Relaxed structures from a DFT study of one Ti atom on free-standing monolayer 1H-MoS2 with one S vacancy in the upper face

They can include metastable forms and reference structures, such as a clean host or a free molecule. Learned potentials proposed many of the starting structures, and made any amorphous part.

A slab (Mo27S53Ti, net moment 2 μB), relaxed in r2SCAN+rVV10:
81
Lattice="14.2758 8.2421 0 -14.2758 8.2421 0 0 0 17" pbc="T T F"
S 0.002 0.001 6.771
S -1.573 2.832 6.861
S 1.593 2.761 6.929
S -11.089 8.242 6.93
S 11.026 8.203 6.859
S -1.659 13.69 6.86
S 1.665 13.706 6.862
S 4.756 2.746 6.998
S -9.479 5.484 6.968
S -6.332 5.495 6.999
S -3.174 5.51 6.984
S 0.01 5.534 6.968
S 3.175 5.492 7.002
S 6.329 5.489 7.009
S 9.476 5.471 6.971
S -7.933 8.246 7.002
S -4.762 8.245 7.013
S 4.759 8.238 7.013
S 7.919 8.242 6.994
S -1.591 8.255 6.997
S 1.592 8.253 6.998
S -6.357 10.979 7.009
S -3.179 10.98 6.994
S -0.004 10.988 6.971
S 3.184 10.981 6.984
S 6.353 10.979 6.996
S 9.514 10.987 6.971
Mo 12.677 9.145 8.298
Mo -0.017 14.649 8.3
Mo 1.515 0.875 8.43
Mo -3.154 3.648 8.502
Mo 3.155 3.641 8.539
Mo -6.334 3.657 8.548
Mo 0.012 3.664 8.475
Mo -11.097 6.42 8.475
Mo -7.927 6.408 8.548
Mo -1.582 6.414 8.54
Mo 1.586 6.416 8.548
Mo 7.928 6.409 8.55
Mo 11.105 6.412 8.458
Mo -9.545 9.154 8.539
Mo 0 9.171 8.548
Mo 9.543 9.152 8.515
Mo -4.761 11.904 8.55
Mo -1.578 11.931 8.515
Mo 1.582 11.929 8.503
Mo 4.764 11.907 8.54
Mo 6.335 3.658 8.566
Mo -4.75 6.406 8.559
Mo 4.752 6.405 8.569
Mo -6.353 9.155 8.569
Mo -3.171 9.164 8.563
Mo 3.172 9.167 8.559
Mo 6.35 9.157 8.563
S -1.517 2.633 9.987
S 1.514 2.657 10.048
S -11.218 8.226 10.048
S 11.243 8.229 10.034
S -1.528 13.865 10.035
S 1.522 13.853 9.988
S -4.724 2.735 10.077
S 4.731 2.732 10.106
S -9.541 5.508 10.075
S -6.34 5.487 10.109
S -3.15 5.461 10.09
S 0 5.468 10.075
S 3.152 5.471 10.109
S 6.346 5.494 10.12
S 9.549 5.514 10.072
S -7.962 8.237 10.109
S -4.756 8.239 10.12
S -1.579 8.243 10.108
S 1.582 8.25 10.109
S 4.756 8.246 10.12
S 7.966 8.246 10.098
S -6.345 10.991 10.12
S -3.151 11.018 10.099
S 0.007 11.026 10.077
S 3.154 11.025 10.09
S 6.349 10.996 10.108
Ti 13.894 8.024 10.229

A slab (Mo27S53Ti, net moment 2 μB), relaxed in r2SCAN+rVV10:
81
Lattice="14.2758 8.2421 0 -14.2758 8.2421 0 0 0 17" pbc="T T F"
S -0.001 0.014 6.771
S -1.592 2.85 6.858
S 1.59 2.85 6.858
S -11.039 8.204 6.86
S 11.036 8.204 6.86
S -1.594 13.741 6.93
S 1.591 13.741 6.93
S -4.759 2.767 6.969
S 4.757 2.767 6.969
S -9.49 5.483 6.966
S -6.333 5.508 6.995
S -3.18 5.521 6.992
S 3.177 5.521 6.992
S 6.331 5.508 6.995
S 9.488 5.483 6.966
S -0.001 5.558 6.969
S -7.919 8.252 6.982
S -4.756 8.26 7.011
S -1.59 8.274 7.007
S 1.588 8.274 7.007
S 4.754 8.26 7.011
S 7.917 8.252 6.982
S -6.352 10.994 6.997
S -3.169 11.005 7.001
S -0.001 11.008 6.996
S 3.167 11.005 7.001
S 6.35 10.994 6.997
Mo 1.581 0.95 8.297
Mo -1.583 0.95 8.297
Mo -0.001 14.751 8.431
Mo -6.335 3.672 8.546
Mo -3.155 3.659 8.513
Mo -0.001 3.677 8.456
Mo 3.153 3.659 8.513
Mo 6.333 3.672 8.546
Mo -11.11 6.415 8.475
Mo -7.931 6.42 8.539
Mo -1.588 6.429 8.548
Mo 1.585 6.429 8.548
Mo 7.929 6.42 8.539
Mo 11.108 6.415 8.475
Mo -9.541 9.165 8.501
Mo 9.539 9.165 8.501
Mo -4.764 11.918 8.547
Mo -1.576 11.947 8.538
Mo 1.574 11.947 8.538
Mo 4.762 11.918 8.547
Mo -4.756 6.422 8.561
Mo 4.754 6.422 8.561
Mo -6.354 9.169 8.558
Mo -3.172 9.182 8.567
Mo -0.001 9.184 8.564
Mo 3.17 9.182 8.567
Mo 6.352 9.169 8.558
S -1.506 2.65 10.034
S 1.504 2.65 10.034
S -11.238 8.255 9.985
S 11.236 8.255 9.985
S -1.545 13.859 10.048
S 1.543 13.859 10.048
S -4.732 2.739 10.076
S 4.73 2.739 10.076
S -9.542 5.524 10.074
S -6.349 5.503 10.107
S -3.16 5.478 10.096
S -0.001 5.473 10.071
S 3.158 5.478 10.096
S 6.347 5.503 10.107
S 9.54 5.524 10.074
S -7.972 8.255 10.089
S -4.764 8.258 10.118
S -1.586 8.257 10.118
S 1.584 8.257 10.118
S 4.762 8.258 10.118
S 7.97 8.255 10.089
S -6.355 11.005 10.107
S -3.163 11.034 10.108
S -0.001 11.036 10.105
S 3.161 11.034 10.108
S 6.353 11.005 10.107
Ti -0.001 0.468 10.229

A slab (Mo27S53Ti, net moment 2 μB), relaxed in r2SCAN+rVV10:
81
Lattice="14.2758 8.2421 0 -14.2758 8.2421 0 0 0 17" pbc="T T F"
Ti 12.695 7.33 6.315
S 0.109 0.062 7.434
S -1.597 2.822 7.437
S 10.952 8.318 7.372
S -1.597 13.569 7.373
S 1.645 13.691 7.438
S -4.792 2.792 7.531
S 1.629 2.819 7.456
S 4.774 2.756 7.542
S -9.485 5.484 7.534
S 0.006 5.529 7.533
S 6.319 5.494 7.549
S 9.458 5.461 7.486
S -11.02 8.244 7.456
S 7.868 8.251 7.528
S -3.197 10.932 7.529
S 0.022 10.939 7.531
S -6.358 10.968 7.549
S -6.342 5.501 7.566
S -3.179 5.511 7.552
S 3.18 5.517 7.553
S -7.907 8.238 7.553
S -4.761 8.226 7.571
S -1.587 8.233 7.563
S 1.593 8.242 7.566
S 4.742 8.248 7.571
S 3.183 10.976 7.551
S 6.336 10.993 7.562
Mo -1.603 0.924 8.876
Mo 1.639 0.946 8.926
Mo -0.002 14.634 8.877
Mo 0.007 3.657 9.033
Mo -11.105 6.42 9.034
Mo 11.101 6.409 8.955
Mo -6.352 3.67 9.115
Mo -3.163 3.655 9.07
Mo 3.174 3.67 9.083
Mo 6.345 3.664 9.105
Mo -7.93 6.413 9.113
Mo -4.756 6.402 9.128
Mo -1.583 6.404 9.11
Mo 1.589 6.411 9.113
Mo 4.754 6.415 9.122
Mo 7.923 6.412 9.076
Mo -3.175 9.145 9.119
Mo 0.002 9.15 9.115
Mo -9.51 9.156 9.083
Mo -6.343 9.152 9.123
Mo 3.166 9.165 9.128
Mo 6.331 9.163 9.118
Mo 9.482 9.176 9.05
Mo -4.762 11.899 9.077
Mo -1.588 11.867 9.05
Mo 1.584 11.918 9.07
Mo 4.754 11.911 9.11
S 11.19 8.231 10.5
S -1.553 13.818 10.501
S -1.531 2.636 10.556
S 1.549 2.674 10.585
S 4.746 2.74 10.648
S -9.554 5.519 10.64
S 0.002 5.451 10.639
S 9.562 5.521 10.583
S -11.185 8.248 10.586
S 7.95 8.24 10.645
S -3.165 11.008 10.645
S -0.004 11.016 10.639
S 9.537 10.973 10.639
S 1.517 13.841 10.556
S -6.351 5.492 10.681
S -3.155 5.457 10.663
S 3.165 5.477 10.669
S 6.359 5.499 10.66
S -7.949 8.245 10.67
S -4.757 8.236 10.685
S -1.584 8.232 10.676
S 1.58 8.238 10.681
S 4.753 8.247 10.685
S -6.334 11.001 10.661
S 3.148 11.023 10.663
S 6.337 10.997 10.676

A slab (Mo27S53Ti, net moment 2 μB), relaxed in r2SCAN+rVV10:
81
Lattice="14.2758 8.2421 0 -14.2758 8.2421 0 0 0 17" pbc="T T F"
Ti -0.001 1.825 6.316
S -1.729 2.84 7.369
S 1.726 2.84 7.373
S -11.036 8.213 7.437
S 11.033 8.213 7.436
S -0.001 16.358 7.434
S -3.212 5.544 7.528
S 3.21 5.543 7.528
S -0.001 5.562 7.485
S -1.599 8.264 7.548
S 1.597 8.264 7.548
S -9.463 10.995 7.53
S -0.001 10.972 7.541
S 9.462 10.995 7.53
S -4.786 13.713 7.533
S -1.627 13.663 7.455
S 1.626 13.663 7.455
S 4.783 13.714 7.533
S -6.353 5.499 7.562
S 6.351 5.499 7.562
S -7.915 8.239 7.551
S 7.912 8.239 7.551
S -4.773 8.252 7.57
S 4.77 8.252 7.57
S -6.342 10.983 7.565
S -3.189 10.971 7.552
S 3.187 10.971 7.552
S 6.34 10.983 7.565
Mo -1.603 0.925 8.875
Mo 1.6 0.926 8.876
Mo -0.001 14.591 8.926
Mo -3.206 3.683 9.05
Mo -0.001 3.665 8.954
Mo 3.205 3.683 9.05
Mo -3.164 14.649 9.032
Mo 3.162 14.648 9.033
Mo -7.939 6.411 9.109
Mo -4.77 6.419 9.118
Mo -1.592 6.416 9.076
Mo 1.59 6.416 9.076
Mo 4.768 6.419 9.118
Mo 7.937 6.411 9.109
Mo -9.53 9.153 9.07
Mo -6.355 9.159 9.128
Mo -3.179 9.159 9.122
Mo -0.001 9.157 9.105
Mo 3.177 9.159 9.122
Mo 6.352 9.159 9.127
Mo 9.528 9.153 9.069
Mo -7.923 11.907 9.114
Mo -4.758 11.902 9.112
Mo -1.592 11.9 9.082
Mo 1.59 11.9 9.082
Mo 4.756 11.902 9.112
Mo 7.921 11.907 9.114
S -1.534 2.676 10.499
S 1.532 2.678 10.5
S -4.735 2.737 10.638
S 4.734 2.737 10.639
S -0.001 5.441 10.582
S -3.161 5.478 10.644
S 3.159 5.478 10.644
S -11.229 8.249 10.556
S 11.226 8.249 10.555
S -0.001 11.003 10.648
S -4.72 13.756 10.639
S -1.542 13.805 10.585
S 1.54 13.805 10.585
S 4.718 13.756 10.639
S -6.356 5.497 10.675
S 6.354 5.497 10.675
S -7.973 8.245 10.663
S -4.766 8.243 10.684
S -1.583 8.227 10.66
S 1.581 8.227 10.66
S 4.764 8.243 10.684
S 7.971 8.245 10.663
S -6.345 10.996 10.68
S -3.162 11.003 10.669
S 3.16 11.003 10.669
S 6.343 10.996 10.68

A slab (Mo27S53Ti, net moment 2 μB), relaxed in r2SCAN+rVV10:
81
Lattice="14.2758 8.2421 0 -14.2758 8.2421 0 0 0 17" pbc="T T F"
S -2.236 13.262 6.468
S 11.047 8.286 6.959
S 0.163 0.176 7.1
S -1.585 2.783 7.105
S 1.661 2.866 7.135
S 9.258 5.425 7.065
S -3.314 10.796 7.13
S 0.055 10.934 7.112
S -4.781 2.776 7.17
S -3.182 5.488 7.218
S 0 5.504 7.205
S 3.171 5.535 7.226
S 6.255 5.478 7.217
S -1.611 8.2 7.204
S 1.59 8.235 7.208
S 7.859 8.25 7.154
S -10.974 8.26 7.247
S 4.735 8.26 7.22
S -6.426 10.923 7.225
S 3.171 11.031 7.23
S 6.326 11.011 7.235
S 4.761 2.748 7.27
S -9.467 5.505 7.269
S -6.34 5.491 7.26
S -7.922 8.229 7.295
S -4.801 8.181 7.255
S 1.547 13.891 7.418
Ti -0.743 14.559 7.453
Mo 10.945 6.384 8.418
Mo 12.697 9.124 8.524
Mo -1.648 11.822 8.493
Mo 9.515 9.139 8.649
Mo 1.71 1.054 8.699
Mo -3.154 3.626 8.726
Mo 0.014 3.638 8.717
Mo 7.861 6.409 8.717
Mo -0.02 9.153 8.729
Mo -4.814 11.877 8.693
Mo 3.183 3.722 8.791
Mo 6.328 3.669 8.805
Mo -7.896 6.394 8.849
Mo -4.747 6.372 8.817
Mo -1.59 6.386 8.771
Mo 1.577 6.419 8.777
Mo 4.731 6.438 8.793
Mo -6.345 9.134 8.833
Mo -3.203 9.1 8.774
Mo 3.159 9.177 8.773
Mo 6.332 9.164 8.763
Mo 1.553 11.888 8.778
Mo 4.759 11.92 8.816
Mo 7.94 11.888 8.783
Mo -10.972 6.408 8.88
Mo -9.486 9.176 8.852
Mo 0.639 15.307 9.259
S -1.44 13.915 9.673
S 11.169 8.133 10.084
S -1.54 2.579 10.211
S 9.553 5.516 10.173
S -3.147 11.037 10.205
S -0.115 11.035 10.218
S 1.573 2.769 10.321
S -3.137 5.421 10.334
S -0.009 5.451 10.309
S 6.339 5.524 10.339
S -1.579 8.229 10.318
S 7.968 8.24 10.265
S 1.551 8.265 10.317
S 4.748 8.273 10.337
S 9.558 10.913 10.274
S -6.324 11.011 10.341
S 3.129 10.986 10.339
S 6.357 10.968 10.345
S 4.756 2.792 10.38
S -6.303 5.445 10.383
S -9.439 5.471 10.43
S 3.153 5.538 10.361
S -7.911 8.24 10.413
S -4.742 8.214 10.379
S -11.151 8.275 10.387
S 1.729 13.673 10.532

A slab (Mo27S53Ti, net moment 2 μB), relaxed in r2SCAN+rVV10:
81
Lattice="14.2758 8.2421 0 -14.2758 8.2421 0 0 0 17" pbc="T T F"
Ti -0.004 14.619 6.158
S -0.003 0.026 7.612
S -1.612 2.767 7.645
S 1.604 2.768 7.644
S -11.055 8.252 7.628
S 11.047 8.253 7.628
S -1.654 13.704 7.628
S 1.645 13.705 7.63
S -4.774 2.754 7.71
S 4.765 2.754 7.71
S -9.479 5.489 7.698
S -6.332 5.492 7.725
S -3.177 5.496 7.717
S -0.004 5.499 7.701
S 3.169 5.497 7.716
S 6.323 5.492 7.724
S 9.471 5.489 7.697
S -7.911 8.242 7.714
S -4.76 8.235 7.731
S -1.594 8.235 7.72
S 1.586 8.235 7.72
S 4.751 8.235 7.731
S 7.903 8.242 7.713
S -6.353 10.984 7.723
S -3.193 10.968 7.709
S -0.004 10.969 7.692
S 3.185 10.968 7.71
S 6.345 10.984 7.724
Mo -12.677 9.137 9.128
Mo 12.669 9.135 9.128
Mo -0.005 14.662 9.135
Mo -0.004 3.634 9.219
Mo -11.091 6.44 9.207
Mo 11.083 6.441 9.206
Mo -9.521 9.155 9.245
Mo 9.513 9.155 9.245
Mo -1.586 11.904 9.231
Mo 1.578 11.904 9.232
Mo -3.168 3.65 9.252
Mo 3.16 3.651 9.251
Mo 6.337 3.661 9.278
Mo -7.922 6.411 9.27
Mo -4.752 6.404 9.286
Mo -1.586 6.401 9.27
Mo 1.578 6.401 9.27
Mo 4.744 6.404 9.286
Mo 7.914 6.411 9.27
Mo -6.345 9.157 9.284
Mo -3.174 9.156 9.28
Mo -0.004 9.158 9.265
Mo 3.166 9.156 9.28
Mo 6.337 9.157 9.284
Mo -4.763 11.909 9.265
Mo 4.755 11.909 9.266
Mo 7.93 11.903 9.278
S -1.559 13.822 10.744
S 1.55 13.822 10.744
S -1.547 2.651 10.76
S 1.539 2.651 10.761
S -0.004 5.45 10.806
S -9.54 5.516 10.801
S -6.345 5.491 10.838
S -3.158 5.468 10.83
S 3.15 5.468 10.83
S 6.337 5.491 10.838
S 9.532 5.516 10.801
S -11.183 8.243 10.769
S -7.95 8.243 10.827
S -4.756 8.24 10.842
S -1.582 8.237 10.829
S 1.573 8.237 10.829
S 4.748 8.24 10.842
S 7.942 8.243 10.827
S 11.175 8.242 10.769
S -9.539 10.975 10.816
S -6.344 10.995 10.833
S -3.16 11.012 10.817
S -0.004 11.016 10.803
S 3.151 11.012 10.817
S 6.336 10.995 10.834
S 9.531 10.974 10.817

A slab (Mo27S53Ti, net moment 4 μB), relaxed in r2SCAN+rVV10:
81
Lattice="14.2758 8.2421 0 -14.2758 8.2421 0 0 0 17" pbc="T T F"
S -2.235 13.268 6.469
S 11.048 8.293 6.957
S 0.164 0.185 7.097
S -1.584 2.79 7.105
S 1.662 2.874 7.134
S 9.259 5.431 7.064
S -3.313 10.802 7.13
S 0.056 10.941 7.113
S -4.78 2.783 7.169
S -3.181 5.495 7.218
S 0.001 5.511 7.205
S 3.172 5.542 7.226
S 6.256 5.485 7.216
S -1.609 8.207 7.205
S 1.591 8.242 7.208
S -10.972 8.267 7.246
S 4.736 8.267 7.22
S 7.86 8.257 7.154
S -6.425 10.93 7.225
S 3.172 11.037 7.23
S 6.327 11.017 7.235
S 4.763 2.754 7.269
S -9.466 5.512 7.269
S -6.339 5.498 7.26
S -7.92 8.236 7.294
S -4.8 8.188 7.255
S 1.546 13.897 7.419
Ti -0.744 14.57 7.452
Mo 10.946 6.391 8.418
Mo 12.697 9.13 8.523
Mo -1.647 11.829 8.494
Mo 9.516 9.146 8.648
Mo 1.711 1.062 8.697
Mo -3.153 3.633 8.725
Mo 0.015 3.644 8.717
Mo 7.862 6.416 8.716
Mo -0.019 9.159 8.73
Mo -4.812 11.884 8.692
Mo 3.185 3.73 8.791
Mo 6.329 3.676 8.805
Mo -7.894 6.401 8.848
Mo -4.746 6.379 8.817
Mo -1.588 6.393 8.771
Mo 1.578 6.426 8.778
Mo 4.732 6.444 8.793
Mo -6.343 9.141 8.832
Mo -3.202 9.106 8.774
Mo 3.16 9.184 8.774
Mo 6.334 9.171 8.763
Mo 1.555 11.895 8.778
Mo 4.76 11.927 8.816
Mo 7.941 11.895 8.783
Mo -10.971 6.415 8.879
Mo -9.484 9.183 8.851
Mo 0.641 15.316 9.257
S -1.439 13.923 9.671
S 11.17 8.14 10.083
S -1.539 2.585 10.21
S 9.554 5.523 10.173
S -3.146 11.044 10.206
S -0.114 11.042 10.219
S 1.575 2.776 10.32
S -3.136 5.427 10.334
S -0.008 5.458 10.309
S 6.34 5.531 10.338
S -1.578 8.236 10.319
S 7.97 8.247 10.264
S 1.553 8.272 10.318
S 4.75 8.279 10.337
S 9.559 10.919 10.274
S -6.323 11.017 10.34
S 3.131 10.993 10.339
S 6.358 10.975 10.345
S 4.757 2.798 10.38
S -9.438 5.478 10.429
S -6.302 5.451 10.382
S 3.154 5.545 10.361
S -7.91 8.247 10.413
S -4.741 8.22 10.379
S -11.149 8.282 10.386
S 1.729 13.681 10.531

A slab (Mo27S53Ti, net moment 2 μB), relaxed in r2SCAN+rVV10:
81
Lattice="14.2758 8.2421 0 -14.2758 8.2421 0 0 0 17" pbc="T T F"
Ti -1.594 0.937 6.158
S -1.561 2.823 7.629
S 1.642 2.793 7.628
S -14.232 8.235 7.612
S 11.064 8.209 7.628
S -11.053 8.256 7.644
S -1.582 13.691 7.628
S 1.613 13.713 7.645
S -4.756 2.763 7.692
S -9.493 5.498 7.701
S -6.328 5.507 7.72
S -3.161 5.525 7.71
S 0.036 5.54 7.697
S 3.205 5.521 7.713
S 6.359 5.499 7.723
S -7.908 8.247 7.716
S -4.745 8.248 7.731
S 7.925 8.244 7.709
S -1.568 8.254 7.723
S 1.613 8.264 7.725
S 4.775 8.254 7.731
S -9.485 11.001 7.71
S -6.335 10.981 7.724
S -3.163 10.974 7.713
S 0.022 10.982 7.71
S 3.194 10.994 7.717
S 6.357 10.995 7.72
S -4.764 13.709 7.697
Mo -1.558 0.916 9.135
Mo 1.598 0.946 9.128
Mo -0.007 14.655 9.128
Mo -3.155 3.665 9.231
Mo 0.055 3.668 9.207
Mo 3.191 3.67 9.245
Mo -11.107 6.431 9.219
Mo 9.539 9.168 9.231
Mo -1.568 11.912 9.245
Mo -3.133 14.629 9.207
Mo -6.324 3.668 9.265
Mo -7.92 6.417 9.27
Mo -4.74 6.414 9.28
Mo -1.562 6.415 9.266
Mo 1.614 6.427 9.27
Mo 4.78 6.42 9.284
Mo 7.955 6.414 9.265
Mo -9.511 9.162 9.251
Mo -6.335 9.158 9.286
Mo -3.155 9.161 9.284
Mo 0.021 9.167 9.278
Mo 3.193 9.176 9.286
Mo 6.365 9.167 9.28
Mo -7.914 11.909 9.278
Mo -4.744 11.899 9.27
Mo 1.6 11.924 9.252
Mo 4.773 11.919 9.27
S -1.508 2.682 10.744
S 11.214 8.232 10.744
S -4.715 2.739 10.803
S 1.57 2.687 10.769
S -9.535 5.523 10.806
S -6.332 5.495 10.829
S -3.141 5.474 10.817
S 0.03 5.473 10.801
S 3.187 5.486 10.827
S 6.373 5.501 10.833
S -7.943 8.245 10.83
S -4.743 8.243 10.842
S -1.563 8.241 10.834
S -11.187 8.258 10.761
S 1.606 8.253 10.838
S 4.781 8.254 10.842
S 7.979 8.251 10.817
S -9.518 10.987 10.816
S -6.329 10.993 10.838
S -3.143 11.008 10.827
S 0.017 11.018 10.817
S 3.179 11.025 10.83
S 6.366 11.005 10.829
S -4.71 13.748 10.801
S -1.527 13.807 10.769
S 1.545 13.828 10.761
